Relaxed surfaces of Tl2Cd13Te16 (P-4m2)

Miller indices refer to the conventional cell with roughly a = 9.2 Å, c = 12.9 Å. A slab's termination, or an adsorbate's site, needn't be the most stable one. Unless it was free, the lattice is the bulk crystal's, which may come from another functional.

A (100) slab (26 Cd, 32 Te and 4 Tl atoms), relaxed in r2SCAN+rVV10 with the first 31 atoms held:
62
Lattice="9.163 0 0 0 12.9109 0 0 0 30.7102" pbc="T T F"
Cd 4.582 0 11.782
Tl 0 0.23 11.782
Te 2.288 4.807 11.782
Te 6.875 4.807 11.782
Cd 0 6.461 11.782
Cd 4.582 6.455 11.782
Te 2.275 11.285 11.782
Te 6.888 11.285 11.782
Te 4.582 1.626 14.088
Cd 2.175 3.169 14.072
Cd 6.988 3.169 14.072
Te 0 8.091 14.076
Te 4.582 8.104 14.075
Cd 2.291 9.741 14.188
Cd 6.872 9.741 14.188
Te 0 1.428 14.347
Te 2.287 4.82 16.363
Te 6.876 4.82 16.363
Cd 0 6.455 16.363
Cd 4.582 6.45 16.363
Te 2.016 11.483 16.363
Te 7.147 11.483 16.363
Tl 4.582 12.681 16.363
Te 0 1.428 18.379
Cd 2.291 9.741 18.538
Cd 6.872 9.741 18.538
Te 4.582 1.626 18.638
Cd 2.175 3.169 18.654
Cd 6.988 3.169 18.654
Te 0 8.091 18.65
Te 4.582 8.104 18.651
Te 2.315 4.66 7.005
Te 6.848 4.66 7.005
Te 2.001 11.45 7.085
Te 7.162 11.45 7.085
Tl 4.582 12.166 7.541
Cd 0 5.935 7.764
Cd 4.582 5.994 7.835
Te 0 1.453 9.267
Cd 2.243 9.807 9.281
Cd 6.92 9.807 9.281
Cd 2.209 3.178 9.403
Cd 6.954 3.178 9.403
Te 4.582 1.592 9.479
Te 0 8.101 9.506
Te 4.582 8.188 9.547
Tl 0 0.16 20.907
Te 2.284 4.884 20.906
Te 6.879 4.884 20.906
Te 2.337 11.318 20.941
Te 6.826 11.318 20.941
Cd 0 6.575 21.04
Cd 4.582 6.557 21.018
Cd 4.582 0.176 21.057
Cd 2.333 2.827 22.72
Cd 6.83 2.827 22.72
Cd 2.278 9.196 22.722
Cd 6.885 9.196 22.722
Te 0 1.476 23.472
Te 0 7.883 23.537
Te 4.582 7.888 23.5
Te 4.582 1.465 23.559

A (112) slab (39 Cd, 48 Te and 6 Tl atoms), relaxed in r2SCAN+rVV10:
93
Lattice="12.9585 0 0 0 18.2925 0 0 0 28.6575" pbc="T T F"
Te 11.499 4.528 7.172
Te 11.491 9.205 7.304
Te 11.422 18.236 7.338
Te 11.369 13.647 7.377
Cd 10.336 6.841 8.03
Cd 10.242 2.316 8.118
Cd 10.078 11.321 8.277
Tl 10.084 15.977 8.271
Te 1.745 2.236 9.401
Te 1.713 6.87 9.489
Te 1.711 15.953 9.518
Cd 0.169 4.544 9.562
Te 7.992 6.868 9.625
Te 1.689 11.368 9.552
Te 7.936 2.268 9.688
Cd 0.118 13.687 9.712
Cd 0.17 18.253 9.749
Cd 0.006 9.088 9.774
Te 7.917 11.697 9.939
Te 7.786 15.633 9.856
Cd 6.777 9.251 10.397
Cd 6.783 18.134 10.382
Cd 6.657 4.606 10.504
Te 4.889 13.7 11.704
Cd 2.935 2.235 11.87
Te 11.313 4.538 11.852
Cd 9.748 6.886 11.94
Te 11.239 18.217 11.945
Cd 9.682 2.266 12.042
Cd 2.839 6.828 11.992
Cd 3.026 15.816 11.95
Te 4.62 9.13 12.087
Tl 9.785 11.28 12.131
Tl 2.937 11.651 12.079
Te 11.359 13.705 12.073
Cd 9.593 15.916 12.097
Te 4.634 18.226 12.072
Te 11.5 9.034 12.231
Te 4.591 4.565 12.252
Cd 6.249 13.687 14.109
Cd 12.935 4.604 14.179
Te 7.998 6.807 14.214
Te 1.502 2.244 14.311
Te 7.957 2.27 14.277
Te 1.288 7.077 14.314
Cd 6.318 9.113 14.329
Te 1.288 11.148 14.343
Te 1.502 15.982 14.347
Cd 6.296 18.259 14.329
Cd 12.773 18.259 14.329
Te 7.998 11.418 14.443
Te 7.957 15.955 14.38
Cd 6.249 4.538 14.549
Cd 12.935 13.621 14.479
Te 11.5 9.191 16.426
Te 4.591 13.66 16.405
Tl 9.785 6.945 16.526
Te 4.634 -0.001 16.586
Cd 9.593 2.309 16.561
Te 11.359 4.52 16.584
Tl 2.937 6.574 16.579
Te 4.62 9.095 16.571
Cd 9.682 15.96 16.615
Te 11.239 0.008 16.712
Cd 3.026 2.41 16.707
Cd 9.748 11.339 16.717
Cd 2.839 11.397 16.666
Te 11.313 13.687 16.805
Cd 2.935 15.99 16.787
Te 4.889 4.525 16.953
Cd 6.657 13.619 18.153
Cd 6.783 0.091 18.275
Cd 6.777 8.974 18.26
Te 7.917 6.528 18.719
Te 7.786 2.592 18.801
Cd 0.118 4.538 18.945
Cd 0.006 9.137 18.884
Cd 0.17 18.265 18.908
Te 7.992 11.357 19.032
Te 7.936 15.957 18.969
Te 1.711 2.272 19.14
Te 1.689 6.857 19.106
Cd 0.169 13.681 19.095
Te 1.713 11.355 19.168
Te 1.745 15.989 19.256
Tl 10.084 2.248 20.387
Cd 10.078 6.904 20.381
Cd 10.242 15.909 20.539
Cd 10.336 11.384 20.628
Te 11.369 4.578 21.281
Te 11.422 18.282 21.32
Te 11.491 9.02 21.354
Te 11.499 13.697 21.485

A (100) slab (26 Cd, 32 Te and 4 Tl atoms), relaxed in r2SCAN+rVV10 with the first 31 atoms held:
62
Lattice="9.163 0 0 0 12.9109 0 0 0 30.4358" pbc="T T F"
Te 0 1.428 11.507
Cd 2.291 9.741 11.666
Cd 6.872 9.741 11.666
Te 4.582 1.626 11.766
Cd 2.175 3.169 11.783
Cd 6.988 3.169 11.783
Te 0 8.091 11.778
Te 4.582 8.104 11.779
Cd 4.582 0 14.073
Tl 0 0.23 14.073
Te 2.288 4.807 14.073
Te 6.875 4.807 14.073
Cd 0 6.461 14.073
Cd 4.582 6.455 14.073
Te 2.275 11.285 14.073
Te 6.888 11.285 14.073
Te 4.582 1.626 16.379
Cd 2.175 3.169 16.363
Cd 6.988 3.169 16.363
Te 0 8.091 16.367
Te 4.582 8.104 16.367
Cd 2.291 9.741 16.48
Cd 6.872 9.741 16.48
Te 0 1.428 16.638
Te 2.287 4.82 18.654
Te 6.876 4.82 18.654
Cd 0 6.455 18.654
Cd 4.582 6.45 18.654
Te 2.016 11.483 18.654
Te 7.147 11.483 18.654
Tl 4.582 12.681 18.654
Te 0 7.991 6.996
Te 4.582 8.006 6.996
Te 0 1.291 7.101
Te 4.582 1.48 7.076
Cd 2.169 2.693 7.835
Cd 6.994 2.693 7.835
Cd 2.297 9.298 7.857
Cd 6.866 9.298 7.857
Cd 0 6.529 9.364
Cd 4.582 6.531 9.367
Tl 4.582 12.699 9.382
Te 2.001 11.494 9.515
Te 7.162 11.494 9.515
Te 2.291 4.884 9.552
Te 6.872 4.884 9.552
Te 0 1.602 20.405
Te 4.582 1.691 20.891
Cd 2.3 9.779 20.869
Cd 6.863 9.779 20.869
Cd 2.183 3.281 21.036
Cd 6.98 3.281 21.036
Te 0 8.114 20.953
Te 4.582 8.113 20.962
Tl 0 12.634 22.46
Cd 4.582 12.491 22.64
Cd 4.582 5.923 22.669
Cd 0 5.967 22.687
Te 2.266 11.169 23.405
Te 6.897 11.169 23.405
Te 2.281 4.623 23.493
Te 6.882 4.623 23.493

A (201) slab (39 Cd, 48 Te and 6 Tl atoms), relaxed in r2SCAN+rVV10 with the first 37 atoms held:
93
Lattice="9.163 0 0 0 27.3994 0 0 0 26.9539" pbc="T T F"
Cd 2.291 6.843 11.118
Cd 6.872 6.843 11.118
Te 2.287 1.478 11.522
Te 6.876 1.478 11.522
Te 2.288 15.165 11.518
Te 6.875 15.165 11.518
Cd 0 3.019 12.069
Cd 4.582 3.015 12.067
Cd 0 16.724 12.071
Cd 4.582 16.719 12.069
Te 0 25.006 12.287
Te 4.582 11.397 12.628
Te 4.582 25.107 12.598
Te 0 11.123 12.806
Cd 2.175 12.856 13.129
Cd 6.988 12.856 13.129
Cd 2.175 26.556 13.13
Cd 6.988 26.556 13.13
Te 2.275 21.27 13.684
Te 6.888 21.27 13.684
Te 2.016 7.758 13.751
Te 7.147 7.758 13.751
Tl 4.582 8.887 14.151
Cd 4.582 22.803 14.228
Tl 0 23.019 14.305
Te 0 3.796 14.772
Te 4.582 3.808 14.776
Te 0 17.493 14.778
Te 4.582 17.506 14.782
Cd 2.291 5.389 15.218
Cd 6.872 5.389 15.218
Cd 2.291 19.011 15.436
Cd 6.872 19.011 15.436
Te 2.287 13.645 15.84
Te 6.876 13.645 15.84
Te 2.288 27.333 15.835
Te 6.875 27.333 15.835
Te 2.257 2.625 7.062
Te 6.907 2.625 7.062
Te 2.306 16.52 7.056
Te 6.857 16.52 7.056
Te 4.582 26.447 8.045
Te 4.582 12.693 8.136
Cd 4.582 3.59 8.22
Cd 0 3.678 8.236
Te 0 12.742 8.156
Cd 0 17.482 8.205
Cd 4.582 17.525 8.242
Cd 2.265 0.426 8.833
Cd 6.898 0.426 8.833
Cd 2.333 14.254 8.77
Cd 6.83 14.254 8.77
Te 2.295 8.943 9.247
Te 6.868 8.943 9.247
Te 2.077 23.005 9.202
Te 7.086 23.005 9.202
Te 0 26.101 9.255
Tl 4.582 24.192 9.763
Cd 4.582 10.517 9.873
Tl 0 10.548 9.972
Te 0 5.304 10.479
Te 4.582 5.291 10.453
Te 0 19.073 10.492
Te 4.582 19.141 10.521
Cd 2.249 20.774 10.845
Cd 6.914 20.774 10.845
Cd 0 1.515 16.483
Cd 4.582 1.502 16.453
Cd 0 15.206 16.47
Cd 4.582 15.194 16.498
Cd 2.076 11.079 16.767
Cd 7.087 11.079 16.767
Cd 2.225 24.808 16.899
Cd 6.938 24.808 16.899
Te 0 9.383 17.024
Te 4.582 9.776 17.044
Te 4.582 23.327 17.075
Te 0 23.27 17.333
Cd 4.582 7.077 17.904
Te 2.078 6.031 18.048
Te 7.085 6.031 18.048
Tl 4.582 20.257 18.029
Te 1.605 19.831 18.103
Te 7.558 19.831 18.103
Cd 2.147 17.203 18.838
Cd 7.016 17.203 18.838
Cd 2.309 3.407 18.872
Cd 6.854 3.407 18.872
Te 4.582 1.89 19.238
Te 4.582 15.925 19.213
Te 0 1.917 19.263
Te 0 15.519 19.272
Tl 0 7.882 19.772

A (201) slab (39 Cd, 48 Te and 6 Tl atoms), relaxed in r2SCAN+rVV10 with the first 37 atoms held:
93
Lattice="9.163 0 0 0 27.3994 0 0 0 26.9539" pbc="T T F"
Cd 2.291 6.843 11.118
Cd 6.872 6.843 11.118
Te 2.287 1.478 11.522
Te 6.876 1.478 11.522
Te 2.288 15.165 11.518
Te 6.875 15.165 11.518
Cd 0 3.019 12.069
Cd 4.582 3.015 12.067
Cd 0 16.724 12.071
Cd 4.582 16.719 12.069
Te 0 25.006 12.287
Te 4.582 11.397 12.628
Te 4.582 25.107 12.598
Te 0 11.123 12.806
Cd 2.175 12.856 13.129
Cd 6.988 12.856 13.129
Cd 2.175 26.556 13.13
Cd 6.988 26.556 13.13
Te 2.275 21.27 13.684
Te 6.888 21.27 13.684
Te 2.016 7.758 13.751
Te 7.147 7.758 13.751
Tl 4.582 8.887 14.151
Cd 4.582 22.803 14.228
Tl 0 23.019 14.305
Te 0 3.796 14.772
Te 4.582 3.808 14.776
Te 0 17.493 14.778
Te 4.582 17.506 14.782
Cd 2.291 5.389 15.218
Cd 6.872 5.389 15.218
Cd 2.291 19.011 15.436
Cd 6.872 19.011 15.436
Te 2.287 13.645 15.84
Te 6.876 13.645 15.84
Te 2.288 27.333 15.835
Te 6.875 27.333 15.835
Te 2.255 2.605 7.076
Te 6.908 2.605 7.076
Te 2.302 16.508 7.051
Te 6.861 16.508 7.051
Te 4.582 26.423 8.056
Cd 4.582 3.568 8.228
Cd 0 3.662 8.246
Te 0 12.738 8.155
Te 4.582 12.698 8.161
Cd 0 17.468 8.203
Cd 4.582 17.501 8.231
Cd 2.269 0.401 8.847
Cd 6.894 0.401 8.847
Cd 2.324 14.242 8.767
Cd 6.839 14.242 8.767
Te 2.294 8.943 9.247
Te 6.869 8.943 9.247
Te 2.074 22.965 9.22
Te 7.089 22.965 9.22
Te 0 26.093 9.285
Tl 4.582 24.147 9.749
Cd 4.582 10.499 9.877
Tl 0 10.544 9.97
Te 0 5.306 10.48
Te 4.582 5.292 10.451
Te 0 19.059 10.493
Te 4.582 19.113 10.517
Cd 2.26 20.739 10.842
Cd 6.903 20.739 10.842
Cd 0 1.52 16.484
Cd 4.582 1.508 16.455
Cd 0 15.203 16.466
Cd 4.582 15.19 16.491
Cd 2.08 11.079 16.771
Cd 7.083 11.079 16.771
Cd 2.199 24.823 16.912
Cd 6.964 24.823 16.912
Te 0 9.385 17.017
Te 4.582 9.775 17.051
Te 4.582 23.362 17.081
Te 0 23.26 17.355
Cd 4.582 7.076 17.906
Tl 4.582 20.369 18.005
Te 2.078 6.029 18.051
Te 7.085 6.029 18.051
Te 1.617 19.825 18.118
Te 7.546 19.825 18.118
Cd 2.158 17.19 18.844
Cd 7.005 17.19 18.844
Cd 2.309 3.404 18.875
Cd 6.854 3.404 18.875
Te 4.582 1.886 19.241
Te 4.582 15.903 19.216
Te 0 1.913 19.265
Te 0 15.522 19.272
Tl 0 7.886 19.762

A (113) slab (39 Cd, 48 Te and 6 Tl atoms), relaxed in r2SCAN+rVV10 with the first 50 atoms held:
93
Lattice="12.9585 0 0 6.4793 23.3349 0 0 0 28.3687" pbc="T T F"
Cd 16.116 19.76 11.402
Cd 6.562 8.156 11.499
Cd 9.801 19.623 11.493
Cd 12.876 8.02 11.589
Te 14.59 10.282 11.94
Te 17.816 21.948 11.914
Te 11.341 21.951 11.927
Te 7.905 10.563 11.991
Cd 3.24 0.87 12.388
Cd 9.719 0.876 12.396
Cd 12.959 12.541 12.392
Te 7.905 14.518 12.792
Te 14.59 14.799 12.844
Te 4.857 3.133 12.87
Te 11.341 3.13 12.857
Cd 12.876 17.061 13.194
Cd 9.801 5.458 13.291
Cd 6.562 16.925 13.285
Cd 3.158 5.321 13.382
Te 4.848 7.602 13.72
Te 8.101 19.246 13.708
Te 14.576 19.257 13.716
Te 11.533 7.541 13.999
Tl 9.719 9.715 13.993
Cd 6.479 21.509 14.184
Cd 12.959 21.509 14.184
Tl 3.24 9.969 14.376
Te 5.054 12.143 14.37
Te 11.328 12.082 14.649
Te 1.622 0.438 14.66
Te 8.096 0.427 14.652
Cd 9.637 14.363 14.986
Cd 13.041 2.759 15.084
Cd 16.28 14.226 15.078
Cd 6.397 2.623 15.174
Te 8.11 4.885 15.525
Te 4.862 16.554 15.512
Te 11.337 16.551 15.498
Te 14.384 5.166 15.576
Cd 6.479 7.143 15.977
Cd 9.719 18.814 15.981
Cd 16.198 18.808 15.973
Te 14.384 9.121 16.377
Te 8.11 9.402 16.429
Te 11.341 21.067 16.442
Te 17.816 21.071 16.455
Cd 6.397 11.664 16.779
Cd 3.321 0.061 16.876
Cd 13.041 11.528 16.87
Cd 16.116 23.259 16.967
Te 18.193 22.949 7.344
Tl 17.263 20.149 8.016
Te 11.795 4.105 8.222
Cd 10.503 1.73 8.528
Te 11.638 8.689 9.112
Te 8.42 20.349 9.1
Te 14.398 19.813 9.174
Cd 10.489 6.219 9.301
Cd 6.738 22.609 9.739
Te 8.147 1.339 10.014
Te 1.937 1.472 10.015
Te 11.481 13.006 9.996
Cd 6.504 18.788 10.033
Cd 13.47 22.134 10.172
Cd 10.114 10.593 10.345
Cd 13.221 3.616 10.686
Te 11.555 17.532 10.74
Te 8.156 5.967 10.849
Te 1.782 5.942 11.028
Te 17.608 17.269 11.135
Cd 6.955 3.527 11.193
Tl 10.124 15.164 11.219
Tl 3.64 4.482 17.17
Cd 13.445 16.212 17.19
Te 8.178 13.85 17.316
Te 14.619 13.747 17.511
Te 11.941 1.732 17.634
Te 5.109 2.118 17.659
Cd 6.729 16.226 17.72
Cd 3.639 9.117 18.03
Cd 13.521 20.943 18.171
Te 4.985 6.685 18.363
Te 14.639 18.39 18.376
Te 8.295 18.495 18.353
Cd 6.59 20.696 18.674
Te 1.018 0.166 18.757
Cd 4.012 13.559 19.054
Te 14.405 23.288 19.161
Te 5.127 11.061 19.254
Cd 17.05 18.096 19.877
Te 5.295 15.678 20.175
Tl 10.827 0.23 20.65
Te 17.886 20.448 20.925

A (100) slab (52 Cd, 64 Te and 8 Tl atoms), relaxed in r2SCAN+rVV10:
124
Lattice="9.163 0 0 0 25.8218 0 0 0 32.7261" pbc="T T F"
Te 2.304 4.724 6.935
Te 6.859 4.724 6.935
Te 1.95 11.467 7.108
Te 7.213 11.467 7.108
Tl 4.582 11.886 7.357
Cd 0 5.955 7.767
Cd 4.582 6.005 7.792
Te 4.582 1.434 9.15
Te 0 1.512 9.186
Te 0 20.963 9.194
Te 4.582 20.985 9.237
Cd 2.358 3.125 9.281
Cd 6.805 3.125 9.281
Cd 2.229 9.761 9.297
Cd 6.934 9.761 9.297
Te 0 14.405 9.282
Te 4.582 14.518 9.3
Te 4.582 8.197 9.529
Te 0 8.088 9.555
Cd 2.238 15.802 10.101
Cd 6.925 15.802 10.101
Cd 2.272 22.287 10.061
Cd 6.891 22.287 10.061
Cd 4.582 0.283 11.624
Cd 0 19.56 11.612
Cd 4.582 19.581 11.646
Tl 0 0.377 11.728
Te 2.303 4.81 11.656
Te 6.86 4.81 11.656
Cd 4.582 13.008 11.723
Cd 4.582 6.47 11.822
Te 2.316 11.296 11.752
Te 6.847 11.296 11.752
Tl 0 13.038 11.836
Cd 0 6.421 11.863
Te 2.295 17.895 11.872
Te 6.868 17.895 11.872
Te 2.308 24.364 11.882
Te 6.855 24.364 11.882
Cd 2.174 3.256 13.985
Cd 6.989 3.256 13.985
Te 0 21.089 14.015
Te 4.582 1.708 14.082
Te 0 8.135 14.101
Te 4.582 8.13 14.104
Te 4.582 14.608 14.053
Cd 2.187 16.171 14.134
Cd 6.977 16.171 14.134
Te 4.582 21.108 14.051
Cd 2.304 9.773 14.183
Cd 6.859 9.773 14.183
Cd 2.286 22.753 14.239
Cd 6.877 22.753 14.239
Te 0 1.516 14.325
Te 0 14.426 14.314
Te 2.278 4.891 16.312
Te 6.885 4.891 16.312
Te 2.014 11.567 16.308
Te 7.149 11.567 16.308
Cd 4.582 19.415 16.305
Cd 0 19.451 16.298
Tl 4.582 25.675 16.343
Cd 0 6.54 16.428
Cd 4.582 6.504 16.421
Tl 4.582 12.764 16.384
Te 2.278 17.802 16.414
Te 6.885 17.802 16.414
Te 2.014 24.478 16.418
Te 7.149 24.478 16.418
Te 0 1.515 18.412
Te 0 14.427 18.401
Cd 2.286 9.843 18.487
Cd 6.877 9.843 18.487
Cd 2.304 22.684 18.543
Cd 6.859 22.684 18.543
Cd 2.187 3.26 18.592
Cd 6.977 3.26 18.592
Te 4.582 14.619 18.645
Te 0 21.046 18.625
Te 4.582 21.041 18.622
Te 4.582 1.697 18.673
Te 0 8.178 18.711
Te 4.582 8.197 18.675
Cd 2.174 16.167 18.741
Cd 6.989 16.167 18.741
Te 2.308 11.453 20.844
Te 6.855 11.453 20.844
Tl 0 0.127 20.89
Te 2.295 4.984 20.854
Te 6.868 4.984 20.854
Cd 0 19.332 20.863
Cd 4.582 19.381 20.904
Cd 4.582 0.097 21.003
Tl 0 13.288 20.998
Te 2.316 24.207 20.974
Te 6.847 24.207 20.974
Cd 0 6.649 21.115
Cd 4.582 6.671 21.08
Cd 4.582 13.194 21.102
Te 2.303 17.721 21.071
Te 6.86 17.721 21.071
Cd 2.238 2.891 22.625
Cd 6.925 2.891 22.625
Cd 2.272 9.376 22.665
Cd 6.891 9.376 22.665
Te 0 20.998 23.171
Te 4.582 21.108 23.197
Te 0 1.494 23.444
Te 4.582 1.608 23.426
Cd 2.358 16.036 23.445
Cd 6.805 16.036 23.445
Cd 2.229 22.671 23.429
Cd 6.934 22.671 23.429
Te 0 8.052 23.532
Te 4.582 8.074 23.489
Te 0 14.423 23.54
Te 4.582 14.345 23.576
Cd 4.582 18.916 24.934
Cd 0 18.866 24.959
Tl 4.582 24.797 25.369
Te 1.95 24.378 25.619
Te 7.213 24.378 25.619
Te 2.304 17.635 25.791
Te 6.859 17.635 25.791
